Relaxed structures from a DFT study of these cases:
- Sn on In's site with added H near the interface of amorphous Al2O3 on bixbyite In2O3(001)
- Sn on In's site near the interface of amorphous Al2O3 on bixbyite In2O3(001)

They can include metastable forms and reference structures, such as a clean host or a free molecule. Learned potentials proposed many of the starting structures, and made any amorphous part.

A periodic cell (Al44HIn47O138Sn, charge +2), relaxed in r2SCAN:
231
Lattice="10.1571 0 0 0 10.1571 0 0 0 26.5713" pbc="T T T"
O 6.506 4.036 0.126
O 1.988 4.537 0.289
O 3.895 9.485 0.351
In 2.698 7.782 0.94
In 7.895 2.704 1.106
In 0.096 4.976 1.071
In 7.612 7.763 1.128
In 0.23 9.84 1.053
In 5.311 0.584 1.238
In 2.72 2.792 1.23
In 5.36 5.439 1.25
O 9.332 1.247 2.095
O 1.206 6.443 2.146
O 6.323 9.105 2.131
O 4.215 4.045 2.236
O 4.016 6.801 2.334
O 1.729 9.176 2.413
O 3.679 1.345 2.548
O 8.756 4.141 2.486
O 6.804 6.348 2.526
O 9.082 8.664 2.469
O 6.521 1.752 2.626
O 1.392 3.632 2.689
In 7.838 0.127 3.304
In 2.664 5.254 3.297
In 0.486 7.769 3.636
In 5.526 7.769 3.649
In 4.929 2.683 3.749
In 9.985 2.681 3.665
In 2.669 0.164 3.974
In 7.8 5.23 4.048
O 1.35 1.711 4.841
O 6.445 3.688 4.833
O 9.117 6.813 4.819
O 4.015 8.735 4.757
O 8.745 1.273 4.869
O 3.659 4.151 4.915
O 1.739 6.353 4.89
O 6.801 9.203 4.854
O 6.325 6.447 5.242
O 1.256 9.114 5.208
O 4.102 1.349 5.285
O 9.213 4.033 5.275
In 0.15 0.496 6.192
In 2.689 2.719 6.205
In 7.774 2.69 6.207
In 5.217 4.909 6.219
In 0.166 5.588 6.207
In 2.68 7.787 6.191
In 7.759 7.787 6.187
In 5.235 9.972 6.182
O 6.336 1.361 7.191
O 1.268 4.058 7.244
O 4.103 6.446 7.203
O 9.187 9.132 7.177
O 3.647 9.21 7.545
O 1.717 1.283 7.582
O 6.789 4.118 7.562
O 8.74 6.376 7.59
O 6.424 8.751 7.622
O 9.101 1.728 7.654
O 4.004 3.68 7.699
O 1.346 6.831 7.653
In 7.75 0.158 8.395
In 2.683 5.274 8.423
In 0.5 2.676 8.718
In 5.561 2.697 8.748
In 4.88 7.798 8.715
In 9.963 7.811 8.721
In 2.69 0.185 9.083
In 7.722 5.261 9.061
O 6.421 6.828 9.85
O 6.784 1.27 9.949
O 4.005 1.767 9.949
O 9.125 3.643 9.895
O 1.333 8.766 9.915
O 8.725 9.175 9.944
O 1.64 4.196 10.038
O 3.636 6.402 9.98
O 6.36 4.064 10.313
O 4.134 9.193 10.287
O 1.247 1.401 10.377
O 9.239 6.361 10.382
Sn 0.068 4.755 11.249
In 5.189 0.561 11.339
In 7.73 2.684 11.277
In 5.224 5.599 11.283
In 7.68 7.818 11.293
In 2.782 7.921 11.29
In 0.122 10.01 11.32
In 2.684 2.7 11.363
H 0.388 7.043 11.517
O 0.971 6.514 12.104
O 4.095 4.062 12.232
O 6.252 9.144 12.258
O 9.166 1.399 12.388
O 8.754 4.178 12.57
O 6.752 6.381 12.612
O 9.099 8.755 12.64
O 6.399 1.824 12.66
O 1.284 3.813 12.714
O 3.952 6.869 12.71
O 1.681 9.153 12.673
O 3.575 1.339 12.861
In 7.658 0.126 13.456
In 2.736 5.301 13.482
In 4.901 2.734 13.907
In 9.954 2.74 13.948
In 0.375 7.789 13.935
In 5.483 7.75 13.975
In 7.833 5.346 14.157
In 2.527 0.083 14.314
O 3.794 4.267 14.888
O 8.838 7.022 14.885
O 6.94 8.985 14.914
O 1.821 6.514 14.97
O 4.122 9.028 15.01
O 1.039 1.492 15.083
O 6.708 3.568 15.081
O 8.655 1.143 15.203
O 5.766 1.236 15.213
O 9.319 4.211 15.285
O 6.05 6.116 15.254
O 1.05 9.064 15.453
Al 7.215 1.992 15.803
Al 7.966 8.11 15.99
Al 4.756 0.116 16.109
Al 10.09 0.217 16.128
O 3.318 1.162 16.236
Al 6.071 4.733 16.297
O 1.573 3.879 16.37
Al 3.155 4.682 16.471
Al 1.67 7.254 16.643
Al 1.888 2.082 16.724
Al 0.016 4.771 16.713
O 9.112 9.08 16.956
O 4.71 3.984 17.167
O 0.112 6.49 17.178
O 7.504 4.859 17.399
O 7.042 7.566 17.359
O 2.881 6.091 17.504
O 0.62 1.094 17.553
O 7.292 2.043 17.555
O 5.57 9.872 17.589
O 1.486 8.464 17.987
O 9.768 3.904 18.291
O 2.475 2.825 18.412
Al 8.008 3.431 18.44
Al 7.616 6.308 18.419
Al 9.885 8.139 18.375
Al 4.212 3.141 18.636
Al 5.855 8.262 18.591
Al 6.523 0.779 18.726
O 4.134 7.937 18.93
Al 0.77 0.705 19.299
Al 1.099 3.598 19.343
Al 2.616 8.712 19.326
O 5.022 1.753 19.395
Al 3.332 6.196 19.393
O 6.229 6.576 19.408
O 8.928 6.949 19.449
O 6.835 9.377 19.599
O 9.769 9.527 19.615
O 2.48 0.266 19.738
O 6.922 3.89 19.718
O 4.286 4.554 19.661
O 7.734 1.434 20.017
O 0.333 2.204 20.174
O 1.868 4.934 20.167
O 2.116 7.339 20.289
Al 5.971 5.316 20.615
Al 8.255 9.825 20.669
Al 3.967 0.989 20.802
Al 6.531 2.551 20.936
O 4.308 6.258 21.214
Al 8.597 6.783 21.267
Al 3.749 4.242 21.448
O 3.137 2.481 21.497
Al 9.315 2.272 21.592
Al 1.68 6.175 21.631
O 5.577 1.216 21.747
O 7.343 5.669 21.736
O 5.488 3.939 21.797
O 7.924 8.37 21.802
O 3.762 9.497 21.77
O 9.205 0.537 22.011
O 10.079 6.117 22.007
O 7.803 2.948 22.104
Al 4.018 7.716 22.2
O 0.187 3.396 22.515
O 2.504 4.684 22.641
Al 1.866 2.865 22.82
O 1.524 0.981 22.939
O 2.424 7.357 22.857
Al 6.979 4.232 23.099
Al 2.96 10.151 23.208
Al 0.037 0.079 23.402
Al 9.991 4.96 23.414
Al 6.973 8.295 23.352
Al 5.764 1.184 23.494
O 5.248 7.741 23.491
O 0.137 8.575 23.954
O 6.935 10.022 23.986
O 4.135 0.926 24.123
O 6.201 2.733 24.167
O 8.467 4.669 24.178
O 6.154 5.393 24.171
O 7.979 7.374 24.442
Al 1.781 7.71 24.537
O 1.7 3.171 24.603
O 0.889 5.883 24.568
O 2.518 9.357 24.663
O 9.525 1.067 24.778
Al 4.862 6.369 24.889
Al 2.357 4.891 25.18
O 4.136 4.596 25.303
Al 7.519 5.794 25.268
Al 7.96 0.362 25.376
O 3.163 6.819 25.45
Al 9.477 7.778 25.396
Al 0.501 2.266 25.568
Al 5.298 3.281 25.573
Al 3.254 0.483 25.751
O 6.048 6.744 26.293
O 0.903 8.08 26.331
O 8.64 9.156 26.31
O 4.249 2.02 26.434
O 1.62 1.184 26.528
O 6.974 1.179 26.52
O 8.817 6.345 26.55
O 9.623 3.235 26.562

A periodic cell (Al44HIn47O138Sn, charge +2), relaxed in HSE06:
231
Lattice="10.1571 0 0 0 10.1571 0 0 0 26.5713" pbc="T T T"
O 9.595 3.231 0.004
O 6.453 3.998 0.177
O 1.958 4.513 0.279
O 3.875 9.5 0.365
In 2.689 7.792 0.944
In 7.876 2.699 1.118
In 0.085 4.969 1.071
In 7.61 7.768 1.138
In 0.217 9.847 1.069
In 5.298 0.586 1.244
In 2.715 2.796 1.237
In 5.356 5.44 1.262
O 9.319 1.248 2.115
O 6.318 9.106 2.137
O 1.191 6.436 2.15
O 4.196 4.057 2.25
O 4.007 6.804 2.331
O 1.714 9.178 2.423
O 8.749 4.14 2.492
O 6.796 6.355 2.531
O 9.072 8.672 2.48
O 3.67 1.353 2.559
O 6.504 1.741 2.639
O 1.387 3.628 2.698
In 7.828 0.135 3.314
In 2.651 5.254 3.298
In 0.48 7.771 3.635
In 5.519 7.775 3.648
In 9.982 2.682 3.67
In 4.918 2.691 3.754
In 2.663 0.168 3.98
In 7.796 5.236 4.05
O 6.44 3.696 4.838
O 9.114 6.817 4.824
O 4.014 8.742 4.755
O 8.746 1.28 4.883
O 1.346 1.712 4.856
O 3.656 4.154 4.925
O 1.734 6.361 4.884
O 6.795 9.207 4.859
O 6.325 6.455 5.241
O 1.254 9.12 5.214
O 4.099 1.353 5.29
O 9.208 4.042 5.273
In 0.15 0.504 6.205
In 2.688 2.72 6.211
In 7.776 2.704 6.209
In 5.217 4.918 6.217
In 0.167 5.592 6.198
In 2.679 7.789 6.183
In 7.755 7.798 6.186
In 5.235 9.978 6.179
O 6.342 1.368 7.191
O 1.267 4.063 7.244
O 4.101 6.453 7.2
O 9.181 9.143 7.186
O 3.653 9.211 7.534
O 1.707 1.302 7.607
O 6.795 4.131 7.567
O 8.738 6.381 7.585
O 1.34 6.826 7.637
O 6.421 8.766 7.626
O 9.101 1.748 7.67
O 4.006 3.687 7.695
In 7.75 0.172 8.391
In 2.68 5.275 8.411
In 0.489 2.716 8.732
In 5.564 2.708 8.73
In 4.874 7.806 8.716
In 9.952 7.788 8.711
In 2.697 0.175 9.066
In 7.736 5.284 9.067
O 4.011 1.744 9.921
O 6.422 6.848 9.852
O 1.343 8.755 9.852
O 8.717 9.166 9.936
O 6.795 1.304 9.952
O 9.158 3.706 9.951
O 1.639 4.232 10.049
O 3.639 6.393 9.956
O 6.353 4.096 10.285
O 4.086 9.166 10.296
O 1.217 1.404 10.392
O 9.225 6.403 10.398
In 0.144 9.881 11.243
In 5.193 0.536 11.302
In 2.712 2.703 11.327
In 7.702 2.785 11.261
Sn 0.115 4.898 11.309
In 5.226 5.624 11.269
In 2.708 7.827 11.267
In 7.683 7.827 11.309
H 10.133 1.988 11.616
O 9.443 1.598 12.187
O 4.131 4.043 12.17
O 1.147 6.385 12.331
O 6.22 9.133 12.256
O 8.782 4.212 12.601
O 6.763 6.383 12.608
O 1.668 9.141 12.63
O 6.499 1.801 12.653
O 1.278 3.684 12.674
O 3.98 6.859 12.678
O 9.031 8.928 12.674
O 3.633 1.309 12.818
In 2.717 5.28 13.396
In 7.491 0.081 13.56
In 0.352 7.779 13.797
In 4.904 2.715 13.885
In 10.032 2.797 14.035
In 5.445 7.689 13.978
In 7.819 5.331 14.16
In 2.556 0.054 14.269
O 3.713 4.158 14.792
O 8.883 7.004 14.815
O 6.902 8.872 14.951
O 4.138 9.04 14.969
O 8.661 1.161 15.082
O 1.057 1.409 15.059
O 6.672 3.56 15.076
O 5.833 1.18 15.156
O 2.149 6.276 15.243
O 9.276 4.194 15.34
O 6.058 6.09 15.253
O 1.089 8.931 15.387
Al 7.244 2.009 15.777
Al 8.002 8.041 15.983
Al 0.013 0.146 16.086
Al 4.779 0.105 16.084
O 3.351 1.163 16.196
Al 6.038 4.718 16.309
Al 3.025 4.874 16.289
O 1.537 3.838 16.375
Al 1.931 2.078 16.736
Al 1.666 7.217 16.712
Al 0.004 4.747 16.756
O 9.135 9.067 16.898
O 4.608 4.068 17.102
O 0.067 6.484 17.161
O 7.474 4.84 17.412
O 7.085 7.556 17.38
O 0.65 1.053 17.515
O 7.292 2.041 17.528
O 2.807 6.054 17.646
O 5.572 9.869 17.573
O 1.452 8.461 18.006
O 9.752 3.905 18.329
O 2.447 2.784 18.436
Al 7.605 6.281 18.444
Al 9.848 8.145 18.373
Al 7.992 3.411 18.459
Al 4.17 3.196 18.576
Al 5.856 8.265 18.594
Al 6.488 0.799 18.718
O 4.131 7.954 18.937
Al 0.764 0.7 19.275
Al 2.603 8.695 19.34
O 4.992 1.79 19.358
Al 1.101 3.583 19.366
Al 3.329 6.188 19.416
O 6.218 6.588 19.418
O 8.92 6.945 19.458
O 6.814 9.404 19.597
O 9.732 9.543 19.589
O 2.461 0.249 19.741
O 6.916 3.913 19.725
O 4.288 4.557 19.662
O 7.71 1.466 19.995
O 0.31 2.185 20.166
O 1.882 4.89 20.233
O 2.109 7.324 20.304
Al 5.944 5.324 20.624
Al 8.236 9.838 20.658
Al 3.941 1.008 20.781
Al 6.504 2.575 20.93
O 4.289 6.262 21.215
Al 8.583 6.787 21.276
Al 3.71 4.236 21.432
O 3.108 2.477 21.502
Al 9.295 2.274 21.586
O 5.55 1.233 21.729
O 7.324 5.678 21.741
Al 1.678 6.167 21.653
O 5.462 3.949 21.8
O 7.907 8.379 21.796
O 3.746 9.505 21.774
O 9.184 0.541 22.004
O 10.07 6.121 22.01
O 7.78 2.95 22.104
Al 4.001 7.723 22.202
O 0.17 3.401 22.502
O 2.503 4.676 22.677
Al 1.844 2.865 22.824
O 1.502 0.984 22.948
O 2.416 7.356 22.869
Al 6.963 4.24 23.1
Al 2.946 0.007 23.208
Al 6.954 8.313 23.345
Al 0.016 0.089 23.404
Al 9.987 4.963 23.413
Al 5.74 1.202 23.48
O 5.239 7.74 23.485
O 0.133 8.589 23.964
O 6.912 10.039 23.982
O 4.118 0.94 24.123
O 6.181 2.741 24.174
O 8.457 4.694 24.172
O 6.147 5.396 24.186
O 7.969 7.412 24.441
Al 1.778 7.716 24.547
O 1.66 3.17 24.603
O 0.884 5.886 24.568
O 2.518 9.364 24.663
O 9.501 1.071 24.78
Al 4.849 6.364 24.9
Al 2.339 4.88 25.171
Al 7.518 5.838 25.246
O 4.119 4.601 25.304
Al 7.937 0.366 25.378
Al 9.471 7.803 25.404
O 3.156 6.828 25.469
Al 0.477 2.267 25.58
Al 5.277 3.283 25.581
Al 3.238 0.49 25.755
O 6.045 6.734 26.3
O 0.896 8.097 26.341
O 8.631 9.17 26.323
O 4.225 2.019 26.441
O 1.597 1.187 26.539
O 6.961 1.171 26.537
O 8.807 6.364 26.545

A periodic cell (Al44HIn47O138Sn, charge +1, net moment 1 μB), relaxed in HSE06:
231
Lattice="10.1571 0 0 0 10.1571 0 0 0 26.5713" pbc="T T T"
O 6.454 4.003 0.165
O 1.953 4.502 0.264
O 3.875 9.495 0.356
In 2.685 7.788 0.947
In 7.874 2.697 1.117
In 0.087 4.96 1.078
In 7.614 7.765 1.141
In 0.215 9.845 1.07
In 5.295 0.581 1.244
In 2.715 2.795 1.238
In 5.359 5.44 1.266
O 9.316 1.248 2.102
O 1.196 6.437 2.139
O 6.318 9.103 2.128
O 4.196 4.052 2.239
O 4.009 6.801 2.324
O 1.716 9.176 2.411
O 3.668 1.35 2.549
O 8.745 4.139 2.482
O 6.8 6.353 2.524
O 9.076 8.671 2.472
O 6.502 1.74 2.628
O 1.379 3.634 2.684
In 7.828 0.134 3.317
In 2.654 5.253 3.303
In 0.482 7.767 3.638
In 9.981 2.681 3.673
In 5.521 7.774 3.652
In 4.918 2.689 3.755
In 2.664 0.166 3.981
In 7.796 5.233 4.051
O 4.011 8.74 4.745
O 1.349 1.71 4.842
O 6.442 3.693 4.827
O 9.113 6.814 4.811
O 6.793 9.204 4.849
O 8.747 1.28 4.872
O 3.657 4.15 4.912
O 1.733 6.361 4.874
O 6.325 6.452 5.23
O 1.253 9.119 5.201
O 4.1 1.35 5.278
O 9.21 4.04 5.26
In 0.152 0.502 6.207
In 2.688 2.717 6.213
In 7.776 2.703 6.211
In 5.217 4.916 6.219
In 0.166 5.589 6.201
In 2.679 7.789 6.186
In 7.756 7.795 6.188
In 5.234 9.978 6.184
O 6.341 1.367 7.186
O 1.267 4.06 7.235
O 4.101 6.453 7.192
O 9.182 9.139 7.18
O 3.653 9.212 7.526
O 1.707 1.298 7.595
O 6.795 4.131 7.558
O 8.74 6.377 7.573
O 1.342 6.824 7.628
O 6.422 8.763 7.616
O 9.102 1.746 7.658
O 4.008 3.684 7.683
In 7.752 0.172 8.394
In 2.681 5.272 8.415
In 0.488 2.714 8.733
In 5.562 2.707 8.733
In 4.876 7.803 8.717
In 9.955 7.785 8.714
In 2.697 0.175 9.066
In 7.739 5.282 9.065
O 6.425 6.845 9.849
O 4.012 1.742 9.921
O 9.156 3.708 9.948
O 1.346 8.753 9.852
O 8.717 9.169 9.935
O 6.795 1.3 9.954
O 1.645 4.228 10.049
O 3.643 6.388 9.956
O 6.351 4.091 10.283
O 4.09 9.161 10.293
O 1.217 1.403 10.387
O 9.224 6.41 10.395
In 0.145 9.884 11.24
In 5.195 0.531 11.301
In 2.715 2.703 11.327
In 7.705 2.783 11.261
Sn 0.119 4.904 11.308
In 5.231 5.622 11.268
In 2.708 7.825 11.268
In 7.685 7.826 11.304
H 10.137 1.992 11.628
O 9.452 1.598 12.204
O 4.142 4.038 12.18
O 1.152 6.392 12.341
O 6.217 9.127 12.266
O 8.787 4.209 12.611
O 6.767 6.384 12.614
O 1.667 9.147 12.641
O 6.509 1.798 12.664
O 1.29 3.687 12.688
O 3.984 6.862 12.684
O 9.031 8.931 12.681
O 3.639 1.308 12.83
In 2.724 5.28 13.395
In 7.504 0.083 13.554
In 0.348 7.782 13.792
In 4.913 2.723 13.876
In 10.039 2.802 14.036
In 5.449 7.699 13.972
In 7.828 5.337 14.158
In 2.562 0.055 14.265
O 3.733 4.176 14.804
O 8.883 7.011 14.835
O 6.897 8.89 14.962
O 4.136 9.04 14.99
O 8.669 1.156 15.106
O 1.064 1.405 15.075
O 6.685 3.565 15.088
O 5.828 1.194 15.176
O 6.066 6.106 15.264
O 2.148 6.273 15.252
O 9.288 4.2 15.354
O 1.097 8.912 15.412
Al 7.248 2.01 15.783
Al 7.995 8.051 15.985
Al 0.011 0.149 16.091
Al 4.78 0.113 16.091
O 3.355 1.165 16.228
Al 6.033 4.724 16.301
Al 3.028 4.894 16.29
O 1.55 3.845 16.396
Al 1.931 2.078 16.74
Al 1.667 7.255 16.691
Al 0.02 4.764 16.758
O 9.134 9.07 16.91
O 4.612 4.078 17.113
O 0.078 6.5 17.177
O 7.466 4.852 17.416
O 7.08 7.571 17.389
O 0.646 1.058 17.523
O 7.301 2.044 17.54
O 2.814 6.077 17.648
O 5.572 9.876 17.585
O 1.455 8.477 18.016
O 9.753 3.92 18.334
Al 7.993 3.432 18.447
Al 7.599 6.292 18.443
Al 9.854 8.138 18.371
O 2.448 2.78 18.451
Al 4.17 3.197 18.573
Al 5.854 8.274 18.597
Al 6.496 0.802 18.722
O 4.133 7.965 18.956
Al 0.761 0.697 19.275
Al 2.601 8.699 19.348
O 4.999 1.798 19.368
Al 1.099 3.582 19.366
Al 3.331 6.194 19.411
O 6.213 6.59 19.422
O 8.915 6.945 19.462
O 6.813 9.404 19.605
O 9.734 9.538 19.597
O 6.919 3.907 19.727
O 4.287 4.559 19.662
O 2.459 0.253 19.751
O 7.712 1.456 20.015
O 0.306 2.183 20.165
O 1.882 4.886 20.238
O 2.107 7.322 20.306
Al 5.942 5.318 20.62
Al 8.236 9.834 20.661
Al 3.937 1.01 20.781
Al 6.496 2.571 20.928
O 4.284 6.259 21.218
Al 8.578 6.783 21.274
Al 3.702 4.239 21.428
O 3.104 2.478 21.503
Al 9.281 2.268 21.576
O 5.543 1.23 21.732
O 7.32 5.673 21.739
Al 1.674 6.165 21.653
O 5.456 3.946 21.797
O 7.904 8.374 21.798
O 3.743 9.502 21.774
O 9.182 0.537 22.008
O 10.065 6.117 22.008
O 7.771 2.946 22.106
Al 3.996 7.721 22.201
O 0.16 3.396 22.494
O 2.497 4.675 22.678
Al 1.835 2.862 22.817
O 1.501 0.98 22.942
O 2.411 7.355 22.869
Al 6.957 4.237 23.098
Al 2.944 0.004 23.206
Al 6.95 8.31 23.345
Al 0.015 0.087 23.404
Al 9.98 4.957 23.409
Al 5.738 1.199 23.482
O 5.235 7.74 23.483
O 0.128 8.586 23.959
O 6.91 10.036 23.98
O 4.116 0.934 24.121
O 6.175 2.74 24.171
O 8.45 4.69 24.169
O 6.143 5.396 24.178
O 7.965 7.405 24.438
Al 1.773 7.713 24.549
O 1.653 3.165 24.593
O 0.879 5.881 24.561
O 2.512 9.362 24.66
O 9.5 1.069 24.777
Al 4.844 6.357 24.899
Al 2.334 4.875 25.16
Al 7.511 5.832 25.248
O 4.114 4.594 25.291
Al 7.936 0.364 25.377
Al 9.466 7.798 25.401
O 3.152 6.822 25.462
Al 0.476 2.266 25.579
Al 5.273 3.28 25.58
Al 3.235 0.488 25.754
O 6.039 6.729 26.293
O 0.895 8.089 26.329
O 8.629 9.166 26.316
O 4.223 2.017 26.434
O 1.596 1.185 26.532
O 6.956 1.173 26.526
O 8.804 6.361 26.54
O 9.59 3.23 26.566
